Relaxed structures: P-3m1 Nd2O2Se(0001) on P63/mmc MoSe2(0001)

3 cells of Nd2O2Se(0001) on 4 of MoSe2(0001), with [01-10] along [11-20]; the film is strained by −4.2% and −4.2% in the plane and +4.0% along its normal. The learned potential PET-MAD placed the film on the substrate, for up to three pairs of terminations. DFT then relaxed up to 6 Å on each side of the interface, with the rest of the substrate held and the rest of the film rigid, and the same atoms of each slab alone.

The interface (16 Mo, 18 Nd, 18 O and 41 Se atoms), relaxed in r2SCAN+rVV10:
93
Lattice="6.6199 0 0 -3.31 5.733 0 0 0 60.48" pbc="T T F"
Se 1.66 0.955 7.058
Se 4.97 0.955 7.058
Se 0.005 3.822 7.058
Se 3.315 3.822 7.058
Mo 0.003 1.91 8.713
Mo 3.313 1.91 8.713
Mo -1.652 4.777 8.713
Mo 1.658 4.777 8.713
Se 1.657 0.954 10.362
Se 4.967 0.954 10.362
Se 0.002 3.821 10.362
Se 3.312 3.821 10.362
Se 0 1.911 13.647
Se 3.31 1.911 13.647
Se -1.655 4.777 13.647
Se 1.655 4.777 13.647
Mo 1.655 0.956 15.306
Mo 4.965 0.956 15.306
Mo 0 3.822 15.306
Mo 3.31 3.822 15.306
Se 0 1.911 16.965
Se 3.31 1.911 16.965
Se -1.655 4.777 16.965
Se 1.655 4.777 16.965
Se 1.655 0.956 20.21
Se 4.965 0.956 20.21
Se 0 3.822 20.21
Se 3.31 3.822 20.21
Mo 0 1.911 21.869
Mo 3.31 1.911 21.869
Mo -1.655 4.777 21.869
Mo 1.655 4.777 21.869
Se 1.655 0.956 23.528
Se 4.965 0.956 23.528
Se 0 3.822 23.528
Se 3.31 3.822 23.528
Se -0.036 1.899 26.76
Se 3.28 1.896 26.761
Se -1.681 4.769 26.762
Se 1.632 4.758 26.761
Mo 1.622 0.948 28.417
Mo 4.93 0.935 28.416
Mo -0.028 3.812 28.417
Mo 3.289 3.805 28.419
Se -0.045 1.901 30.062
Se 3.278 1.895 30.079
Se 1.639 4.75 30.073
Se -1.679 4.776 30.077
O 0.676 1.68 33.09
O 3.971 3.584 33.07
O 0.661 5.512 33.072
Nd 5.076 1.682 33.718
Nd 1.771 3.596 33.712
Nd -1.541 5.499 33.705
Se 2.871 1.68 35.794
Se -0.439 3.593 35.794
Se 2.872 5.502 35.794
Nd 0.664 1.68 37.874
Nd 3.974 3.591 37.874
Nd 0.664 5.502 37.874
O 5.077 1.68 38.536
O 1.767 3.591 38.536
O -1.542 5.502 38.536
O 0.663 1.682 40.315
O 3.973 3.593 40.315
O 0.663 5.504 40.315
Nd 5.077 1.681 40.982
Nd 1.767 3.592 40.982
Nd -1.543 5.503 40.982
Se 2.871 1.68 43.077
Se -0.439 3.591 43.077
Se 2.871 5.502 43.077
Nd 0.664 1.68 45.173
Nd 3.974 3.591 45.173
Nd 0.664 5.502 45.173
O 5.077 1.68 45.84
O 1.767 3.591 45.84
O -1.542 5.502 45.84
O 0.663 1.682 47.62
O 3.973 3.593 47.62
O 0.663 5.504 47.62
Nd 5.077 1.681 48.287
Nd 1.767 3.592 48.287
Nd -1.543 5.503 48.287
Se 2.872 1.682 50.449
Se -0.438 3.593 50.449
Se 2.872 5.504 50.449
Nd 0.661 1.677 52.604
Nd 3.971 3.588 52.604
Nd 0.661 5.499 52.604
O 5.076 1.677 53.271
O 1.766 3.588 53.271
O -1.544 5.499 53.271

The strained slab of P-3m1 Nd2O2Se(0001) alone (18 Nd, 18 O and 9 Se atoms), relaxed in r2SCAN+rVV10:
45
Lattice="6.6199 0 0 -3.31 5.733 0 0 0 33.6" pbc="T T F"
O 0.656 1.673 6.8
O 3.966 3.584 6.8
O 0.656 5.495 6.8
Nd 5.069 1.673 7.457
Nd 1.759 3.584 7.457
Nd -1.55 5.495 7.457
Se 2.863 1.672 9.538
Se -0.447 3.583 9.538
Se 2.863 5.494 9.538
Nd 0.656 1.672 11.62
Nd 3.966 3.583 11.62
Nd 0.656 5.494 11.62
O 5.07 1.672 12.282
O 1.76 3.583 12.282
O -1.55 5.494 12.282
O 0.655 1.673 14.061
O 3.965 3.584 14.061
O 0.655 5.495 14.061
Nd 5.069 1.673 14.729
Nd 1.759 3.584 14.729
Nd -1.551 5.495 14.729
Se 2.863 1.671 16.824
Se -0.447 3.583 16.824
Se 2.863 5.494 16.824
Nd 0.656 1.671 18.92
Nd 3.966 3.583 18.92
Nd 0.656 5.494 18.92
O 5.07 1.672 19.587
O 1.76 3.583 19.587
O -1.55 5.494 19.587
O 0.655 1.673 21.366
O 3.965 3.584 21.366
O 0.655 5.495 21.366
Nd 5.069 1.673 22.033
Nd 1.759 3.584 22.033
Nd -1.551 5.495 22.033
Se 2.864 1.674 24.195
Se -0.446 3.585 24.195
Se 2.864 5.496 24.195
Nd 0.654 1.669 26.35
Nd 3.964 3.58 26.35
Nd 0.654 5.491 26.35
O 5.068 1.669 27.017
O 1.758 3.58 27.017
O -1.552 5.491 27.017
